Relaxed crystal structures

UMn2 (Fd-3m), relaxed in r2SCAN:
{"group": "Fd-3m", "origin": 2, "cell": {"a": 7.313}, "sites": [["U", "8a", 0.125, 0.125, 0.125], ["Mn", "16d", 0.5, 0.5, 0.5]]}

NpMn2 (Fd-3m), relaxed in r2SCAN:
{"group": "Fd-3m", "origin": 2, "cell": {"a": 7.452}, "sites": [["Np", "8a", 0.125, 0.125, 0.125], ["Mn", "16d", 0.5, 0.5, 0.5]]}

Mn2Si (P63/mmc), relaxed in r2SCAN:
{"group": "P6_3/mmc", "cell": {"a": 4.122, "c": 5.15}, "sites": [["Mn", "2a", 0, 0, 0], ["Mn", "2d", "1/3", "2/3", 0.75], ["Si", "2c", "1/3", "2/3", 0.25]]}

PaMn2 (P63/mmc), relaxed in r2SCAN:
{"group": "P6_3/mmc", "cell": {"a": 5.342, "c": 8.332}, "sites": [["Pa", "4f", "1/3", "2/3", 0.069], ["Mn", "2a", 0, 0, 0], ["Mn", "6h", 0.8299, 0.6598, 0.25]]}

PaMn2 (I4/mmm), relaxed in r2SCAN:
{"group": "I4/mmm", "cell": {"a": 3.048, "c": 11.906}, "sites": [["Pa", "2a", 0, 0, 0], ["Mn", "4e", 0, 0, 0.3129]]}
